Relaxed structures from a DFT study of these cases:
- a Si dangling bond (backed by two N and one O) with added F near the interface of Si2N2O on Si(001)
- a Si dangling bond (backed by two N and one O) near the interface of Si2N2O on Si(001)

They can include metastable forms and reference structures, such as a clean host or a free molecule. Learned potentials proposed many of the starting structures, and made any amorphous part.

A periodic cell (FH8N50O25Si161, charge -1), relaxed in r2SCAN:
245
Lattice="11.5491 0 0 0 11.5491 0 -0.0578 0.2343 28.0609" pbc="T T T"
O 7.558 7.3 0.027
N 11.326 0.192 0.209
N 3.478 3.312 0.369
Si 9.466 3.908 0.706
Si 6.066 7.548 0.716
Si 6.51 11.455 0.658
Si 1.373 0.301 0.925
Si 5.097 3.674 0.873
Si 1.416 7.748 0.892
Si 9.681 0.082 0.989
Si 10.517 7.783 0.992
Si 2.057 3.978 1.174
Si 6.013 9.561 2.022
Si 5.813 1.791 2.083
Si 5.626 5.693 2.119
Si 9.64 5.853 2.084
Si 1.92 9.777 2.051
Si 9.526 2.055 2.242
Si 9.775 9.652 2.245
Si 1.678 2.049 2.448
Si 1.936 5.959 2.363
Si 3.945 9.706 3.344
Si 7.655 5.802 3.435
Si 3.826 1.892 3.484
Si 7.796 9.593 3.548
Si 7.623 1.973 3.576
Si 11.487 5.763 3.6
Si 3.867 5.914 3.646
Si 0.105 9.727 3.618
Si 11.35 2.019 3.75
Si 3.853 3.87 4.848
Si 7.675 3.922 4.886
Si -0.01 7.749 4.921
Si 7.683 7.688 4.906
Si 3.884 7.867 4.9
Si 3.859 11.554 4.862
Si 7.7 11.561 4.893
Si 11.516 0.053 5.016
Si 11.482 3.931 5.048
Si 5.751 3.925 6.246
Si 1.943 3.884 6.256
Si 9.543 3.924 6.332
Si 9.603 7.736 6.295
Si 1.937 7.769 6.263
Si 5.775 7.788 6.3
Si 1.946 11.597 6.278
Si 5.769 11.589 6.255
Si 9.576 11.576 6.33
Si 1.935 1.98 7.635
Si 5.765 1.995 7.606
Si 1.943 5.813 7.606
Si 5.737 5.828 7.638
Si 9.579 1.981 7.661
Si 9.584 5.827 7.689
Si 1.906 9.683 7.65
Si 5.765 9.709 7.67
Si 9.571 9.661 7.688
Si -0.015 1.989 8.983
Si 3.849 2.012 8.992
Si 7.657 1.996 9.018
Si 0.011 5.791 8.977
Si 3.822 5.809 9.014
Si 7.649 5.824 9.032
Si -0.018 9.68 9.015
Si 3.83 9.706 9.025
Si 7.656 9.707 9.067
Si 0.002 7.712 10.321
Si 3.821 7.744 10.337
Si -0.022 0.087 10.36
Si 3.832 0.12 10.373
Si 7.655 0.11 10.419
Si -0.008 3.889 10.392
Si 3.814 3.897 10.417
Si 7.658 3.894 10.418
Si 7.639 7.75 10.374
Si 9.615 7.72 11.645
Si 9.612 0.102 11.736
Si 1.902 0.162 11.727
Si 5.71 7.715 11.723
Si 1.911 7.753 11.699
Si 5.719 0.124 11.786
Si 1.887 3.895 11.815
Si 5.727 3.879 11.797
Si 9.611 3.891 11.766
Si 9.62 9.648 12.957
Si 1.893 9.739 12.957
Si 5.682 9.669 12.999
Si 5.729 5.806 13.136
Si 1.91 5.866 13.123
Si 9.574 5.854 13.073
Si 9.648 1.985 13.187
Si 1.874 1.999 13.268
Si 5.709 2.016 13.266
Si 7.658 9.541 14.214
Si 3.754 9.697 14.349
Si -0.007 9.821 14.294
Si 11.49 5.988 14.415
Si 7.723 1.951 14.538
Si 3.826 5.791 14.533
Si 7.668 5.782 14.479
Si 3.771 1.993 14.717
Si 11.504 2.054 14.707
Si 7.649 11.375 15.591
Si 3.744 7.8 15.73
Si 11.512 7.996 15.691
Si 7.575 7.751 15.75
Si 7.8 3.905 15.92
Si -0.018 4.201 15.898
Si 3.79 11.451 15.911
Si 11.43 11.506 15.94
Si 3.752 3.998 16.125
Si 9.533 8.235 16.921
Si 5.839 10.704 16.903
Si 1.833 7.873 17.118
Si 5.613 8.18 17.073
Si 5.857 3.684 17.22
Si 9.357 11.146 17.162
Si 1.819 11.136 17.254
Si 9.708 4.456 17.357
Si 1.748 4.647 17.43
O 9.282 1.037 17.989
N 1.909 9.476 17.966
N 9.085 9.62 18.04
N 1.639 6.315 18.11
N 6.09 2.219 18.25
H 10.07 3.378 18.298
O 5.227 7.267 18.425
Si 9.737 6.634 18.515
N 1.917 0.678 18.606
O 1.411 3.548 18.635
N 6.239 4.721 18.612
Si 6.162 0.527 18.722
N 8.217 7.211 19.112
Si 5.361 5.962 19.411
Si 8.859 1.499 19.478
Si 1.713 2.2 19.491
Si 6.657 3.304 19.483
Si 8.281 8.909 19.482
N 4.856 11.242 19.581
Si 3.314 0.35 19.709
N 10.986 7.16 19.677
Si 1.649 9.528 19.67
Si 1.077 6.677 19.756
N 7.505 0.522 19.871
N 3.385 2.053 19.937
N 8.252 3.06 19.946
N 3.927 5.081 19.903
H 7.797 6.727 19.901
O 6.813 9.457 19.934
O 0.063 9.766 19.95
N 2.108 8.001 20.327
O 10.153 1.232 20.414
Si 4.137 3.416 20.589
N 2.509 10.664 20.62
Si 10.831 8.562 20.716
O 5.723 3.167 20.816
O 6.138 6.438 20.802
Si 5.518 10.089 20.762
N 9.215 8.905 20.927
N 0.918 2.314 21.082
N 1.154 5.578 21.075
Si 2.892 5.384 21.27
N 4.767 8.674 21.406
Si 7.477 0.399 21.597
Si 10.858 2.086 21.614
Si 8.453 3.311 21.675
O 10.075 3.526 21.734
Si 3.157 8.15 21.753
N 3.145 3.825 21.876
N 5.988 11.252 21.978
H 7.711 4.496 22.065
Si 5.853 7.426 22.106
O 0.005 8.427 22.17
N 3.466 6.572 22.303
Si 2.38 10.727 22.309
Si 1.754 3.06 22.42
N 8.657 11.011 22.362
N 8.035 1.823 22.48
Si 8.641 9.32 22.488
Si 0.382 5.614 22.693
N 7.175 8.421 22.726
O 3.57 11.692 22.715
O 0.992 11.312 22.865
N 2.605 9.192 22.999
Si 5.067 0.416 23.22
N 10.714 1.394 23.213
Si 9.091 0.744 23.432
N 5.004 2.128 23.422
N 0.801 4.131 23.371
H 5.865 2.661 23.464
N 5.517 6.373 23.527
N 10.656 6.443 23.495
F 1.5 6.507 23.481
Si 11.087 8.12 23.724
H 6.965 8.478 23.723
N 2.123 2.047 23.761
O 8.141 5.942 23.785
Si 0.725 0.989 23.913
N 9.697 9.125 23.907
Si 3.872 6.034 23.97
Si 3.693 2.696 24.376
N 3.341 4.421 24.491
Si 9.542 5.7 24.601
Si 6.747 5.876 24.557
Si 2.198 9.379 24.667
N 5.388 11.414 24.791
N 9.801 4.117 24.921
Si 1.624 4.244 24.947
H 1.907 10.769 24.852
N 8.506 11.571 24.931
N 0.778 8.353 24.961
H 5.321 10.441 25.054
O 6.569 4.385 25.159
N 3.246 6.957 25.3
Si 9.218 10.039 25.293
O 0.569 0.705 25.488
O 6.725 6.964 25.763
O 3.431 9.413 25.807
N 0.894 5.508 25.939
Si 1.532 7.048 25.858
N 4.025 2.065 25.965
O 9.305 6.721 25.963
Si 5.368 0.996 26.068
O 8.168 9.138 26.148
N 6.83 1.939 26.178
N 1.559 3.195 26.346
O 10.422 10.502 26.289
Si 8.238 0.977 26.4
N 9.772 1.72 26.435
Si 9.745 3.453 26.396
Si 8.017 7.565 26.521
Si 10.965 0.486 26.583
Si 6.885 3.619 26.573
Si 3.613 8.009 26.62
Si 2.867 2.428 27.156
Si 0.767 4.416 27.313
N 8.338 3.888 27.398
N 2.079 7.693 27.395
O 5.723 4.208 27.505
O 5.395 11.665 27.456
O 4.882 7.995 27.593
H 10.059 8.16 27.64
N 10.745 4.032 27.695
O 2.375 1.002 27.817
N 8.109 0.249 28.023

A periodic cell (FH8N50O25Si161, charge +1), relaxed in r2SCAN:
245
Lattice="11.5491 0 0 0 11.5491 0 -0.0578 0.2343 28.0609" pbc="T T T"
O 7.341 7.445 0.087
N 11.329 0.202 0.191
N 3.52 3.27 0.413
Si 9.467 3.908 0.732
Si 6.537 11.465 0.684
Si 1.381 0.262 0.94
Si 5.125 3.674 0.945
Si 5.883 7.609 0.863
Si 1.349 7.713 0.904
Si 9.694 0.079 1.002
Si 10.466 7.787 0.992
Si 2.103 3.963 1.214
Si 5.831 1.786 2.122
Si 9.608 5.861 2.09
Si 5.959 9.622 2.098
Si 1.893 9.746 2.056
Si 5.585 5.696 2.192
Si 9.527 2.051 2.254
Si 9.751 9.653 2.26
Si 1.92 5.951 2.382
Si 1.672 2.022 2.453
Si 3.899 9.735 3.384
Si 3.821 1.897 3.502
Si 7.636 5.807 3.457
Si 7.634 1.977 3.605
Si 11.464 5.758 3.605
Si 7.78 9.602 3.574
Si 0.085 9.72 3.627
Si 3.828 5.917 3.699
Si 11.349 2.026 3.76
Si 3.833 3.87 4.874
Si 7.669 3.93 4.902
Si 7.678 7.695 4.922
Si 11.527 7.747 4.928
Si 3.867 7.884 4.924
Si 3.831 11.573 4.893
Si 7.701 11.566 4.916
Si 11.507 0.054 5.018
Si 11.472 3.936 5.057
Si 1.924 0.064 6.297
Si 5.76 0.052 6.261
Si 1.927 3.89 6.273
Si 5.742 3.934 6.253
Si 9.538 3.933 6.342
Si 9.599 7.741 6.305
Si 1.922 7.779 6.276
Si 5.767 7.797 6.308
Si 9.577 11.583 6.342
Si 1.92 1.994 7.649
Si 5.76 2.007 7.606
Si 1.939 5.823 7.614
Si 5.734 5.838 7.642
Si 9.58 1.992 7.663
Si 9.584 5.836 7.696
Si 1.897 9.694 7.658
Si 5.763 9.72 7.669
Si 9.575 9.668 7.691
Si 3.846 2.028 8.988
Si 7.656 2.014 9.007
Si 11.527 2.005 8.993
Si 0.01 5.804 8.983
Si 3.821 5.821 9.015
Si 7.648 5.838 9.03
Si 3.828 9.718 9.02
Si 11.528 9.692 9.023
Si 7.658 9.722 9.059
Si 0.005 7.726 10.323
Si 3.825 7.76 10.331
Si -0.021 0.101 10.359
Si 3.836 0.136 10.359
Si 7.662 0.13 10.396
Si -0.006 3.904 10.395
Si 3.817 3.909 10.413
Si 7.661 3.908 10.41
Si 7.644 7.768 10.363
Si 9.615 7.739 11.638
Si 9.61 0.122 11.72
Si 1.911 0.18 11.711
Si 5.719 7.736 11.709
Si 1.918 7.771 11.693
Si 5.732 0.149 11.756
Si 1.893 3.909 11.81
Si 5.734 3.894 11.785
Si 9.611 3.906 11.759
Si 9.622 9.674 12.938
Si 1.907 9.762 12.942
Si 5.704 9.703 12.964
Si 5.746 5.825 13.113
Si 1.921 5.884 13.11
Si 9.575 5.87 13.059
Si 5.726 2.027 13.246
Si 9.654 1.998 13.172
Si 1.888 2.01 13.253
Si 7.664 9.562 14.196
Si 3.787 9.745 14.309
Si -0.001 9.866 14.261
Si 11.496 6.012 14.387
Si 7.734 1.958 14.526
Si 3.848 5.818 14.505
Si 7.675 5.789 14.468
Si 3.793 2.005 14.689
Si 11.513 2.063 14.68
Si -0.031 8.037 15.637
Si 7.664 11.385 15.587
Si 7.583 7.767 15.721
Si 3.803 7.851 15.669
Si 0 4.205 15.845
Si 7.818 3.906 15.909
Si 3.808 11.476 15.899
Si 11.439 11.529 15.933
Si 3.805 4.008 16.075
Si 9.543 8.254 16.876
Si 5.851 10.705 16.887
Si 1.881 7.952 16.992
Si 5.639 8.19 17.059
Si 5.886 3.675 17.219
Si 9.37 11.141 17.161
Si 1.834 11.171 17.241
Si 9.743 4.439 17.32
Si 1.804 4.639 17.311
N 1.757 6.364 17.912
O 9.296 1.028 18.004
N 1.903 9.509 17.958
N 9.097 9.609 18.045
N 6.099 2.205 18.269
H 10.082 3.384 18.297
Si 9.776 6.62 18.422
O 5.267 7.269 18.422
O 1.488 3.512 18.509
N 1.951 0.7 18.615
N 6.259 4.704 18.628
Si 6.177 0.503 18.716
N 8.267 7.166 19.079
Si 5.43 5.978 19.413
Si 8.869 1.478 19.488
Si 1.75 2.236 19.465
Si 6.664 3.285 19.496
Si 1.175 6.738 19.486
N 11.074 7.182 19.526
Si 8.297 8.861 19.464
N 4.869 11.223 19.592
Si 3.339 0.37 19.707
Si 1.654 9.555 19.664
N 7.518 0.487 19.876
H 7.904 6.664 19.883
O 6.81 9.385 19.94
N 3.404 2.075 19.984
N 8.258 3.036 19.972
N 4.018 5.125 20.005
O 0.086 9.76 20.057
N 2.111 8.006 20.29
O 10.166 1.222 20.434
N 1.319 5.353 20.494
Si 4.167 3.433 20.643
N 2.533 10.685 20.624
Si 10.864 8.466 20.688
Si 5.498 10.014 20.74
O 6.225 6.456 20.807
O 5.748 3.156 20.854
N 9.236 8.805 20.925
N 0.921 2.37 21.1
Si 2.867 5.383 21.26
N 4.709 8.582 21.427
F 0.282 5.544 21.49
Si 7.48 0.336 21.587
Si 10.862 2.085 21.62
Si 8.432 3.264 21.694
O 10.042 3.486 21.831
Si 3.052 8.111 21.776
N 3.15 3.852 21.93
N 6 11.151 21.982
H 7.698 4.438 22.142
Si 5.898 7.449 22.076
O -0.035 8.209 22.166
Si 2.408 10.755 22.298
N 8.693 10.971 22.344
Si 1.741 3.108 22.434
N 8.019 1.767 22.494
N 2.961 6.538 22.489
Si 8.68 9.284 22.467
N 7.163 8.46 22.722
O 3.583 11.698 22.795
O 1.042 11.362 22.884
N 2.573 9.222 22.983
Si 5.118 0.326 23.231
N 10.729 1.4 23.243
Si 9.102 0.707 23.418
N 5.113 2.044 23.42
H 5.978 2.567 23.393
N 5.362 6.382 23.436
N 0.875 4.15 23.534
H 6.795 8.768 23.623
Si 11.086 8.041 23.719
N 2.153 2.122 23.839
Si 0.741 1.001 23.936
O 7.939 6.051 23.853
N 10.542 6.451 23.934
N 9.722 9.094 23.91
Si 3.764 5.99 23.957
Si 11.28 5.008 24.339
Si 3.837 2.62 24.371
N 3.495 4.334 24.532
Si 6.511 5.965 24.593
Si 2.168 9.312 24.642
Si 9.2 5.923 24.815
N 0.857 8.149 24.837
N 5.43 11.339 24.813
N 8.515 11.554 24.917
Si 1.868 3.958 24.971
N 9.853 4.324 25.008
H 1.697 10.624 24.959
H 5.279 10.383 25.105
O 6.531 4.468 25.221
Si 9.21 10.02 25.277
N 3.216 6.805 25.373
O 0.61 0.722 25.512
O 6.432 7.121 25.745
N 0.844 5.35 25.775
Si 1.528 6.931 25.846
O 3.411 9.3 25.76
N 4.074 2.005 25.981
Si 5.419 0.944 26.07
N 6.85 1.945 26.143
O 8.09 9.179 26.119
O 8.914 6.667 26.229
N 9.796 1.724 26.34
O 10.437 10.482 26.255
Si 8.25 0.968 26.381
N 1.648 3.127 26.447
Si 9.744 3.42 26.45
Si 10.98 0.463 26.575
Si 6.86 3.616 26.594
Si 7.697 7.692 26.596
Si 3.534 7.938 26.654
Si 2.962 2.341 27.238
N 8.354 3.877 27.36
Si 0.806 4.332 27.355
N 1.97 7.594 27.379
O 5.445 11.642 27.464
O 5.753 4.209 27.57
H 10.012 8.167 27.639
N 10.762 4.013 27.689
O 4.699 8.006 27.73
O 2.443 0.916 27.856
N 8.138 0.273 28.009

A periodic cell (FH8N50O25Si161, net moment 1 μB), relaxed in r2SCAN:
245
Lattice="11.5491 0 0 0 11.5491 0 -0.0578 0.2343 28.0609" pbc="T T T"
O 7.369 7.505 0.131
N 11.338 0.234 0.18
N 3.515 3.33 0.366
Si 9.506 3.921 0.719
Si 6.547 11.489 0.666
Si 1.393 0.335 0.896
Si 5.113 3.702 0.923
Si 5.908 7.638 0.891
Si 1.393 7.766 0.914
Si 9.713 0.105 0.99
Si 10.501 7.813 0.995
Si 2.091 4.022 1.143
Si 1.912 9.81 2.047
Si 5.825 1.812 2.107
Si 9.638 5.877 2.084
Si 5.971 9.656 2.109
Si 5.603 5.709 2.199
Si 9.542 2.072 2.255
Si 9.772 9.678 2.255
Si 1.687 2.089 2.418
Si 1.939 5.978 2.374
Si 3.91 9.763 3.385
Si 3.822 1.917 3.488
Si 7.662 5.815 3.452
Si 7.638 1.99 3.59
Si 11.488 5.778 3.602
Si 7.8 9.623 3.571
Si 0.106 9.751 3.62
Si 11.375 2.045 3.746
Si 3.842 5.928 3.698
Si 3.843 0.049 4.892
Si 3.847 3.88 4.876
Si 7.685 3.938 4.9
Si 7.695 7.707 4.914
Si -0.003 7.767 4.92
Si 3.879 7.899 4.919
Si 7.713 11.584 4.913
Si 11.525 0.079 5.018
Si 11.49 3.951 5.056
Si 1.94 0.074 6.299
Si 5.773 0.062 6.258
Si 1.943 3.895 6.277
Si 5.758 3.937 6.253
Si 9.554 3.935 6.34
Si 1.937 7.787 6.273
Si 5.782 7.804 6.3
Si 9.616 7.751 6.298
Si 9.591 11.598 6.338
Si 5.775 2.009 7.612
Si 1.95 5.831 7.616
Si 5.747 5.844 7.639
Si 1.934 1.996 7.657
Si 9.593 1.996 7.671
Si 9.597 5.842 7.691
Si 1.91 9.699 7.657
Si 5.776 9.724 7.664
Si 9.589 9.676 7.685
Si -0.008 2.002 8.999
Si 3.863 2.023 8.995
Si 7.669 2.006 9.017
Si 0.02 5.801 8.983
Si 3.837 5.82 9.016
Si 7.66 5.833 9.029
Si -0.008 9.69 9.019
Si 3.844 9.715 9.016
Si 7.672 9.719 9.054
Si 0.014 7.723 10.322
Si 3.837 7.76 10.333
Si -0.006 0.092 10.361
Si 3.848 0.121 10.362
Si 7.674 0.114 10.407
Si 0.003 3.901 10.397
Si 3.824 3.906 10.414
Si 7.667 3.902 10.414
Si 7.656 7.765 10.36
Si 9.624 7.724 11.638
Si 9.629 0.103 11.728
Si 1.926 0.165 11.716
Si 5.735 7.726 11.712
Si 1.928 7.76 11.691
Si 5.743 0.127 11.769
Si 1.903 3.9 11.812
Si 5.737 3.883 11.79
Si 9.619 3.891 11.759
Si 1.915 9.745 12.946
Si 9.636 9.651 12.949
Si 5.705 9.68 12.99
Si 5.747 5.817 13.114
Si 1.93 5.873 13.11
Si 9.578 5.854 13.056
Si 5.719 2.004 13.244
Si 9.662 1.98 13.172
Si 1.9 1.996 13.251
Si 7.686 9.548 14.218
Si 3.78 9.703 14.337
Si 0.018 9.823 14.282
Si 11.5 5.984 14.381
Si 7.731 1.945 14.512
Si 3.854 5.805 14.513
Si 7.678 5.771 14.464
Si -0.02 2.04 14.679
Si 3.794 1.975 14.705
Si 7.639 11.388 15.589
Si 7.576 7.741 15.727
Si 3.776 7.814 15.716
Si -0.028 7.984 15.661
Si 0.015 4.18 15.837
Si 7.814 3.883 15.893
Si 3.783 11.435 15.918
Si 11.439 11.503 15.926
Si 3.824 3.987 16.07
Si 9.539 8.256 16.868
Si 5.836 10.697 16.907
Si 1.859 7.866 17.087
Si 5.642 8.18 17.073
Si 5.901 3.667 17.235
Si 9.366 11.146 17.155
Si 9.732 4.426 17.281
Si 1.832 4.626 17.307
Si 1.802 11.084 17.289
O 9.285 1.019 18.005
N 1.787 6.279 17.981
N 1.858 9.432 17.995
N 9.085 9.611 17.99
N 6.084 2.195 18.262
H 10.066 3.383 18.273
Si 9.791 6.582 18.411
O 5.329 7.257 18.425
O 1.508 3.502 18.475
N 1.911 0.662 18.601
N 6.319 4.694 18.62
Si 6.138 0.5 18.746
N 8.316 7.189 19.088
Si 1.725 2.208 19.423
Si 5.519 5.976 19.435
N 11.119 7.037 19.425
Si 8.849 1.462 19.498
Si 6.649 3.264 19.51
Si 8.327 8.894 19.478
Si 1.173 6.537 19.628
N 4.832 11.201 19.602
Si 3.281 0.316 19.727
Si 1.555 9.391 19.727
N 7.488 0.492 19.883
H 8.03 6.711 19.94
O 6.805 9.401 19.872
N 3.366 2.036 19.965
N 8.251 3.026 19.966
N 4.125 5.128 20.005
O 0.007 9.428 20.091
N 2.166 7.867 20.318
O 10.123 1.165 20.45
N 2.447 10.609 20.598
Si 4.114 3.399 20.668
Si 5.521 10.001 20.736
O 5.71 3.107 20.841
N 1.351 5.313 20.764
O 6.298 6.477 20.826
N 0.804 2.493 20.935
Si 10.721 8.075 20.854
N 9.227 8.939 20.904
Si 3.007 5.474 21.246
N 4.749 8.581 21.424
F 9.953 6.686 21.501
Si 7.481 0.36 21.607
Si 10.846 2.066 21.597
Si 8.444 3.298 21.685
O 10.056 3.497 21.788
Si 1.331 3.915 21.781
Si 3.096 8.122 21.802
N 3.052 3.874 21.876
N 6.014 11.142 21.974
H 7.703 4.475 22.115
Si 5.938 7.456 22.105
O 0.069 8.263 22.255
Si 2.398 10.762 22.275
N 8.684 11.013 22.377
N 8.03 1.806 22.496
N 3.072 6.576 22.525
Si 8.699 9.326 22.467
O 3.59 0.201 22.659
N 7.182 8.498 22.74
O 1.062 11.401 22.874
N 2.65 9.26 23
Si 5.102 0.327 23.193
N 10.752 1.431 23.227
Si 9.125 0.745 23.424
N 5.154 2.038 23.375
H 6.038 2.53 23.398
N 0.806 4.284 23.438
N 5.406 6.39 23.469
H 6.783 8.852 23.611
Si 11.139 8.13 23.784
Si 0.809 1.08 23.9
O 7.978 6.104 23.907
N 9.744 9.162 23.92
N 2.19 2.131 23.967
Si 3.796 5.978 23.995
N 10.581 6.569 24.079
Si 3.866 2.612 24.298
N 3.497 4.319 24.449
Si 11.335 5.133 24.444
Si 6.548 5.986 24.625
Si 1.886 3.691 24.673
Si 2.261 9.386 24.658
N 5.38 11.363 24.795
Si 9.235 5.982 24.874
N 0.921 8.281 24.899
H 1.92 10.751 24.94
N 8.517 11.591 24.927
N 9.89 4.379 25.036
H 5.228 10.411 25.102
O 6.565 4.48 25.232
Si 9.199 10.05 25.283
N 3.238 6.796 25.417
O 0.569 0.697 25.463
O 6.427 7.116 25.806
O 3.51 9.303 25.77
N 0.727 5.535 25.888
Si 1.54 7.008 25.885
N 4.131 2.078 25.97
Si 5.42 0.974 26.056
O 8.072 9.2 26.116
N 6.863 1.962 26.155
N 9.804 1.753 26.346
N 1.633 3.23 26.346
O 8.904 6.683 26.307
O 10.392 10.5 26.312
Si 8.264 0.998 26.381
Si 9.777 3.449 26.452
Si 10.978 0.479 26.551
Si 6.885 3.632 26.6
Si 7.694 7.719 26.625
Si 3.587 7.941 26.663
Si 2.949 2.431 27.143
Si 0.816 4.425 27.263
N 8.379 3.885 27.376
N 2.027 7.668 27.414
O 5.463 11.65 27.447
O 5.796 4.249 27.588
H 10.043 8.193 27.645
N 10.801 4.003 27.707
O 2.425 1.011 27.803
O 4.731 8.02 27.768
N 8.149 0.3 28.021

A periodic cell (FH8N50O25Si161, net moment 1 μB), relaxed in r2SCAN:
245
Lattice="11.5491 0 0 0 11.5491 0 -0.0578 0.2343 28.0609" pbc="T T T"
N 11.291 0.243 0.181
O 7.435 7.496 0.155
N 3.503 3.411 0.374
Si 9.472 3.898 0.68
Si 6.516 11.52 0.673
Si 5.935 7.681 0.841
Si 1.355 0.413 0.87
Si 5.1 3.727 0.944
Si 1.429 7.882 0.882
Si 9.672 0.102 0.987
Si 10.545 7.849 0.955
Si 2.073 3.977 1.242
Si 9.652 5.899 2.018
Si 5.801 1.831 2.137
Si 5.97 9.676 2.109
Si 1.904 9.886 2.077
Si 5.596 5.756 2.171
Si 9.485 2.077 2.256
Si 1.945 6.03 2.314
Si 9.759 9.679 2.259
Si 1.709 2.069 2.5
Si 7.673 5.843 3.408
Si 3.907 9.79 3.39
Si 3.83 1.892 3.538
Si 11.495 5.82 3.55
Si 7.612 1.994 3.617
Si 7.795 9.647 3.576
Si 0.09 9.806 3.624
Si 11.34 2.054 3.74
Si 3.829 5.952 3.668
Si 7.699 0.042 4.938
Si 3.838 3.904 4.863
Si 7.675 3.972 4.882
Si 7.692 7.717 4.901
Si -0.01 7.796 4.9
Si 3.871 7.912 4.911
Si 3.857 11.589 4.937
Si 11.5 0.107 5.041
Si 11.485 3.99 5.019
Si 5.751 3.951 6.24
Si 1.928 0.081 6.305
Si 5.774 0.061 6.294
Si 1.93 3.904 6.256
Si 9.552 3.952 6.315
Si 1.927 7.797 6.26
Si 5.778 7.809 6.289
Si 9.613 7.766 6.284
Si 9.576 0.06 6.357
Si 1.926 2.011 7.65
Si 5.769 2.027 7.613
Si 1.938 5.837 7.601
Si 5.738 5.851 7.63
Si 9.586 2.018 7.664
Si 9.594 5.853 7.675
Si 1.901 9.702 7.656
Si 5.774 9.716 7.676
Si 9.582 9.679 7.688
Si -0.014 2.006 8.993
Si 3.853 2.029 8.991
Si 7.665 2.017 9.012
Si 0.014 5.8 8.973
Si 3.825 5.817 9.004
Si 7.657 5.831 9.014
Si -0.014 9.688 9.02
Si 3.834 9.711 9.017
Si 7.668 9.714 9.058
Si 0.008 7.718 10.316
Si 3.829 7.751 10.325
Si 7.653 7.756 10.349
Si -0.013 0.093 10.357
Si 3.842 0.124 10.357
Si 7.668 0.12 10.396
Si -0.002 3.901 10.393
Si 3.821 3.906 10.413
Si 7.667 3.906 10.408
Si 9.617 7.716 11.627
Si 9.618 0.098 11.72
Si 1.919 0.155 11.715
Si 1.921 7.747 11.685
Si 5.73 7.71 11.695
Si 5.736 0.12 11.762
Si 1.898 3.892 11.809
Si 5.741 3.874 11.786
Si 9.616 3.886 11.758
Si 9.624 9.643 12.934
Si 1.91 9.729 12.943
Si 9.574 5.851 13.048
Si 5.711 9.662 12.968
Si 5.757 5.806 13.106
Si 1.926 5.863 13.107
Si 5.729 1.998 13.245
Si 9.657 1.971 13.17
Si 1.894 1.986 13.251
Si 7.675 9.523 14.205
Si 3.788 9.671 14.315
Si -0.002 9.805 14.263
Si 11.491 5.98 14.373
Si 7.738 1.922 14.528
Si 3.861 5.786 14.495
Si 7.684 5.761 14.467
Si -0.03 2.022 14.681
Si 3.796 1.967 14.695
Si 7.661 11.347 15.593
Si 7.601 7.729 15.736
Si 3.791 7.783 15.708
Si -0.028 7.979 15.655
Si -0.005 4.177 15.824
Si 7.826 3.874 15.902
Si 3.81 11.411 15.878
Si 11.433 11.468 15.922
Si 3.819 3.987 16.064
Si 9.558 8.194 16.918
Si 5.847 10.666 16.894
Si 1.859 7.84 17.055
Si 5.654 8.15 17.073
Si 5.9 3.657 17.224
Si 1.836 11.052 17.205
Si 9.366 11.087 17.172
Si 9.746 4.397 17.319
Si 1.805 4.631 17.28
O 9.29 0.974 18.004
N 1.696 6.282 17.993
N 1.909 9.41 17.952
N 9.097 9.561 18.059
N 6.095 2.167 18.237
H 10.089 3.315 18.265
O 1.494 3.471 18.413
O 5.333 7.247 18.446
N 1.95 0.611 18.527
Si 9.777 6.553 18.476
N 6.306 4.673 18.629
Si 6.151 0.469 18.725
N 8.265 7.122 19.105
Si 1.728 2.149 19.31
Si 8.841 1.416 19.489
Si 6.646 3.231 19.489
Si 5.511 5.96 19.452
Si 8.303 8.819 19.501
N 11.037 7.006 19.646
N 4.859 11.179 19.603
Si 3.318 0.313 19.671
Si 1.143 6.529 19.657
Si 1.654 9.43 19.662
N 7.485 0.446 19.875
N 3.375 2.029 19.868
H 7.927 6.645 19.937
N 8.242 2.982 19.951
N 4.121 5.118 20.02
O 6.824 9.361 19.962
O 0.072 9.616 19.993
N 2.119 7.885 20.313
O 10.091 1.11 20.464
Si 4.119 3.373 20.611
N 2.491 10.629 20.57
N 1.369 5.272 20.737
Si 10.863 8.369 20.724
N 0.779 2.399 20.787
O 5.706 3.062 20.817
Si 5.51 9.991 20.772
O 6.266 6.455 20.87
N 9.242 8.748 20.955
Si 3.01 5.423 21.288
N 4.726 8.57 21.452
Si 7.481 0.3 21.599
Si 10.852 2.021 21.578
Si 1.352 3.784 21.614
Si 8.414 3.219 21.67
O 10.027 3.453 21.763
N 3.046 3.787 21.823
Si 3.068 8.101 21.798
N 6.01 11.122 22.012
H 7.688 4.403 22.114
Si 5.9 7.436 22.155
O 0.009 8.197 22.184
Si 2.398 10.776 22.249
N 8.706 10.939 22.331
N 8.023 1.736 22.486
N 3.051 6.561 22.543
Si 8.697 9.256 22.498
O 3.597 11.728 22.673
N 7.188 8.431 22.782
N 2.529 9.246 22.926
O 1.075 11.431 22.853
Si 5.098 0.347 23.226
N 10.74 1.383 23.208
N 0.667 3.928 23.171
Si 9.132 0.679 23.401
N 5.13 2.058 23.381
H 6.009 2.555 23.427
N 5.368 6.435 23.556
H 6.827 8.755 23.681
N 10.502 6.481 23.813
Si 11.141 8.062 23.754
Si 0.811 1.083 23.913
Si 11.202 4.974 23.928
N 9.754 9.1 23.927
N 2.189 2.118 24.034
O 7.986 5.958 23.992
Si 3.734 6.017 24.091
Si 3.844 2.65 24.312
N 3.436 4.337 24.342
Si 1.819 3.742 24.578
Si 2.218 9.321 24.601
F 1.091 5.501 24.73
Si 6.529 5.935 24.667
N 5.33 11.408 24.839
Si 9.304 5.95 24.904
N 0.894 8.203 24.881
N 8.492 11.531 24.89
N 10.041 4.37 25.03
H 1.854 10.661 24.981
H 5.085 10.47 25.137
O 6.428 4.416 25.223
Si 9.202 10.014 25.282
O 0.561 0.7 25.474
O 3.655 9.228 25.461
N 3.155 6.739 25.587
O 6.504 7.022 25.878
N 4.105 2.189 25.998
Si 5.353 1.028 26.091
N 6.843 1.944 26.142
O 8.062 9.18 26.104
Si 1.44 7.116 26.179
Si 8.231 0.964 26.341
N 9.771 1.708 26.268
N 1.581 3.545 26.306
O 9.032 6.743 26.279
O 10.392 10.482 26.298
Si 9.847 3.395 26.436
Si 10.956 0.465 26.545
Si 6.878 3.609 26.579
Si 7.76 7.694 26.649
Si 3.637 8.061 26.607
N 0.419 6.156 27.037
Si 2.865 2.627 27.105
N 8.41 3.919 27.259
N 2.13 8.192 27.399
Si 0.721 4.586 27.462
O 5.387 11.715 27.49
O 5.86 4.209 27.646
H 10.022 8.333 27.647
O 2.286 1.206 27.742
O 4.851 8.147 27.651
N 10.803 3.788 27.783
N 8.117 0.299 28.002
